Relaxed point defects in Hf2Ta4C5 (R-3m)

Each is one defect in a periodic cell, named by the atoms that it adds and removes. Nearby atoms may have rearranged, and its site needn't be the most stable one. Unless it was free, the lattice is the bulk crystal's, which may come from another functional.

Cu in place of one Hf atom (C45CuHf17Ta36), relaxed in r2SCAN:
99
Lattice="-3.181 3.6731 15.4521 -7.9525 -4.5914 15.4521 -1.5905 -0.9183 30.9042" pbc="T T T"
C -1.63 -0.941 5.373
Ta -3.184 -1.838 6.515
Ta -1.586 0.91 6.505
C -1.589 -0.918 10.123
Hf -3.18 -1.836 11.506
Hf -1.588 0.919 11.526
C -4.774 -2.756 12.899
C -3.182 0.005 12.897
Ta -6.37 -3.678 14.17
Ta -4.747 -0.929 14.163
Ta -1.611 -0.93 14.164
Ta -3.179 1.844 14.169
C -3.181 -1.836 15.43
Ta -4.738 -2.736 16.709
Ta -3.181 -0.038 16.705
C -6.346 -3.664 17.948
C -4.778 -0.914 18.003
C -1.585 -0.915 18.004
C -3.181 1.821 17.954
Hf -4.748 0.947 19.35
Hf -6.377 -1.872 19.354
Hf -3.181 -1.837 19.366
Cu -7.952 -4.591 19.887
C -4.782 -2.761 20.764
C -7.954 -2.712 20.825
C -6.362 -0.002 20.774
C -3.183 0.009 20.765
Ta -6.375 -3.681 21.958
Ta -7.958 -0.921 21.967
Ta -4.775 -0.92 21.961
Ta -1.594 -0.92 21.96
Ta -3.186 1.844 21.957
Ta -7.95 -4.59 24.38
Ta -6.359 -1.833 24.376
Ta -3.176 -1.834 24.375
Ta -4.765 0.917 24.379
C -7.95 -2.754 25.578
C -4.77 -2.754 25.579
C -6.362 0.002 25.578
C -3.179 0 25.576
Hf -6.359 -3.671 26.966
Hf -7.949 -0.919 26.979
Hf -4.772 -0.919 26.972
Hf -1.589 -0.918 26.975
Hf -3.179 1.838 26.978
C -4.768 0.915 28.349
C -7.947 -4.588 28.355
C -9.541 -1.837 28.357
C -6.361 -1.842 28.355
C -3.183 -1.838 28.36
Ta -7.949 -2.757 29.621
Ta -4.772 -2.755 29.62
Ta -6.359 0.027 29.615
Ta -3.173 -0.002 29.621
C -9.542 -3.671 30.895
C -6.361 -3.672 30.907
C -7.951 -0.922 30.896
C -4.773 -0.92 30.895
C -1.591 -0.918 30.897
Ta -7.956 -4.593 32.193
Ta -9.583 -1.817 32.227
Ta -6.365 -1.837 32.193
Ta -3.143 -1.814 32.223
Ta -4.804 0.937 32.157
C -7.959 -2.751 33.448
C -4.766 -2.752 33.447
C -3.195 0.008 33.406
C -6.362 -0.008 33.455
Hf -6.364 -3.674 34.827
Hf -9.569 -3.643 34.802
Hf -7.991 -0.913 34.806
Hf -4.735 -0.913 34.802
C -7.956 -4.593 36.227
C -6.364 -1.835 36.226
C -4.765 0.912 36.217
C -9.507 -1.859 36.277
Ta -7.957 -2.758 37.419
Ta -6.365 -0.003 37.413
Ta -9.54 -3.675 39.832
Ta -6.362 -3.673 39.836
Ta -7.948 -0.917 39.828
Ta -4.769 -0.913 39.831
C -7.949 -4.589 41.029
C -9.541 -1.835 41.03
C -6.36 -1.837 41.03
C -4.771 0.92 41.028
Hf -7.952 -2.752 42.431
Hf -6.363 0 42.424
C -9.543 -3.671 43.809
C -7.957 -0.915 43.807
Ta -9.543 -1.832 45.073
C -11.131 -2.755 46.348
C -7.954 -2.752 46.348
C -6.364 0 46.347
Ta -7.955 -0.92 47.645
Ta -9.545 -3.717 47.679
C -9.543 -1.844 48.9
Hf -11.121 -2.792 50.254
Ta -11.134 -2.751 55.284

Cu in place of one Ta atom (C45CuHf18Ta35), relaxed in r2SCAN:
99
Lattice="-3.181 3.6731 15.4521 -7.9525 -4.5914 15.4521 -1.5905 -0.9183 30.9042" pbc="T T T"
C -1.58 -0.912 5.334
Ta -3.181 -1.837 6.509
Ta -1.565 0.944 6.509
C -1.577 -0.911 10.105
Hf -3.179 -1.835 11.532
Hf -1.583 0.924 11.519
C -4.771 -2.754 12.903
C -3.178 0.001 12.904
Ta -6.352 -3.667 14.158
Ta -4.765 -0.915 14.175
Ta -1.584 -0.915 14.16
Ta -3.174 1.83 14.17
C -3.178 -1.835 15.45
C -7.95 -4.59 15.456
C -6.36 -1.836 15.456
Ta -3.18 0 16.723
Ta -4.781 -2.76 16.75
C -6.361 -3.673 18.021
C -4.774 -0.922 18.005
C -1.589 -0.918 18.018
C -3.178 1.844 18.003
Hf -7.94 -4.584 19.402
Hf -6.36 -1.848 19.407
Hf -3.171 -1.831 19.353
Hf -4.769 0.918 19.384
C -7.987 -2.734 20.775
C -4.736 -2.734 20.778
C -6.361 -0.011 20.787
C -3.186 0.004 20.789
Cu -6.355 -3.669 21.953
Ta -7.965 -0.951 21.961
Ta -4.761 -0.95 21.963
Ta -1.592 -0.919 21.994
Ta -3.146 1.845 21.961
Ta -7.928 -4.577 24.382
Ta -6.359 -1.852 24.383
Ta -3.182 -1.837 24.378
Ta -4.761 0.921 24.382
C -7.95 -2.751 25.585
C -4.765 -2.751 25.585
C -6.356 -0.007 25.563
C -3.178 0.002 25.582
Hf -6.356 -3.67 26.989
Hf -7.948 -0.918 26.971
Hf -4.769 -0.919 26.968
Hf -1.586 -0.916 26.972
Hf -3.173 1.84 26.971
C -7.95 -4.59 28.359
C -9.54 -1.832 28.36
C -6.358 -1.836 28.36
C -3.178 -1.835 28.362
C -4.769 0.921 28.356
Ta -7.953 -2.755 29.632
Ta -4.765 -2.751 29.632
Ta -6.356 0.004 29.627
Ta -3.183 0.01 29.622
C -9.542 -3.672 30.902
C -6.355 -3.669 30.908
C -7.951 -0.917 30.908
C -4.769 -0.921 30.908
Ta -7.956 -4.593 32.177
Ta -9.539 -1.832 32.207
Ta -6.362 -1.834 32.196
Ta -3.185 -1.839 32.198
Ta -4.771 0.919 32.175
C -4.769 -2.754 33.455
C -7.953 -2.748 33.458
C -6.366 -0.001 33.457
C -3.173 -0.001 33.455
Hf -9.542 -3.682 34.807
Hf -6.361 -3.673 34.833
Hf -4.77 -0.917 34.836
Hf -7.962 -0.911 34.859
C -7.947 -4.588 36.24
C -9.542 -1.877 36.228
C -6.371 -1.83 36.239
C -4.771 0.912 36.241
Ta -7.987 -2.749 37.413
Ta -6.384 0.025 37.415
Ta -9.538 -3.664 39.83
Ta -6.361 -3.673 39.829
Ta -7.964 -0.908 39.835
Ta -4.764 -0.911 39.834
C -7.947 -4.588 41.032
C -9.538 -1.837 41.037
C -6.365 -1.828 41.015
C -4.768 0.92 41.035
Hf -7.95 -2.751 42.424
Hf -6.362 0.003 42.42
C -9.537 -3.673 43.812
C -7.95 -0.915 43.812
Ta -9.543 -1.837 45.084
C -11.132 -2.754 46.354
C -6.363 0.004 46.36
Ta -7.951 -0.92 47.648
Ta -9.537 -3.672 47.659
C -9.538 -1.841 48.91
Hf -11.141 -2.749 50.259
Ta -11.123 -2.755 55.283

Cu in place of one C atom (C44CuHf18Ta36), relaxed in r2SCAN:
99
Lattice="-3.181 3.6731 15.4521 -7.9525 -4.5914 15.4521 -1.5905 -0.9183 30.9042" pbc="T T T"
C -1.591 -0.919 5.336
Ta -3.178 -1.835 6.534
Ta -1.581 0.918 6.527
C -1.587 -0.916 10.119
Hf -3.178 -1.835 11.516
Hf -1.578 0.925 11.502
C -4.748 -2.741 12.878
C -3.178 -0.022 12.88
Ta -6.236 -3.6 14.077
Ta -3.177 1.696 14.08
Ta -4.802 -0.896 14.179
Ta -1.552 -0.896 14.181
Cu -7.95 -4.59 15.453
C -6.356 -1.834 15.453
C -3.181 -1.836 15.465
C -4.772 0.919 15.453
Ta -4.808 -2.776 16.734
Ta -3.174 0.041 16.728
C -6.349 -3.666 18.02
C -4.769 -0.92 18.002
C -1.591 -0.918 18.004
C -3.18 1.825 18.023
Hf -7.951 -4.59 19.354
Hf -6.352 -1.84 19.409
Hf -3.181 -1.836 19.362
Hf -4.761 0.914 19.406
C -7.95 -2.753 20.787
C -4.765 -2.751 20.779
C -6.359 0.001 20.787
C -3.179 -0.004 20.781
Ta -6.364 -3.675 21.978
Ta -7.951 -0.919 21.983
Ta -4.766 -0.919 21.976
Ta -1.589 -0.918 21.976
Ta -3.177 1.844 21.979
Ta -7.949 -4.589 24.382
Ta -6.359 -1.838 24.382
Ta -3.174 -1.832 24.38
Ta -4.766 0.92 24.375
C -7.945 -2.756 25.578
C -4.773 -2.756 25.579
C -6.359 0.001 25.571
C -3.179 0.002 25.571
Hf -4.769 -0.926 26.949
Hf -6.357 -3.67 26.996
Hf -7.949 -0.926 26.952
Hf -1.587 -0.916 27.004
Hf -3.169 1.845 26.954
C -9.528 -1.84 28.336
C -3.189 -1.841 28.338
C -4.789 0.932 28.332
C -7.947 -4.588 28.354
C -6.357 -1.837 28.356
Ta -3.301 0.074 29.532
Ta -7.987 -2.738 29.63
Ta -4.73 -2.731 29.624
Ta -6.358 -0.037 29.631
C -9.539 -3.674 30.905
C -6.357 -3.671 30.893
C -7.948 -0.914 30.905
C -4.771 -0.919 30.905
Ta -7.986 -4.611 32.177
Ta -6.36 -1.797 32.179
Ta -4.732 0.904 32.18
Ta -9.418 -1.908 32.278
Ta -3.302 -1.907 32.281
C -7.93 -2.766 33.478
C -4.79 -2.766 33.48
C -6.362 0.003 33.454
C -3.191 0.007 33.475
Hf -6.36 -3.672 34.842
Hf -9.55 -3.678 34.856
Hf -7.95 -0.908 34.861
Hf -4.77 -0.907 34.858
C -7.951 -4.591 36.24
C -9.54 -1.835 36.239
C -6.36 -1.835 36.239
C -4.774 0.922 36.233
Ta -7.953 -2.753 37.435
Ta -6.36 0.005 37.428
Ta -9.542 -3.678 39.831
Ta -6.36 -3.672 39.824
Ta -7.953 -0.915 39.834
Ta -4.768 -0.914 39.827
C -7.947 -4.588 41.022
C -9.54 -1.83 41.03
C -6.36 -1.835 41.023
C -4.769 0.919 41.023
Hf -7.958 -2.747 42.404
Hf -6.367 0.006 42.401
C -9.539 -3.658 43.788
C -7.95 -0.914 43.808
Ta -9.546 -1.874 45.082
C -11.132 -2.751 46.357
Ta -7.917 -0.937 47.631
Ta -9.542 -3.529 47.73
C -9.541 -1.812 48.93
Hf -11.141 -2.758 50.308
Ta -11.137 -2.752 55.283
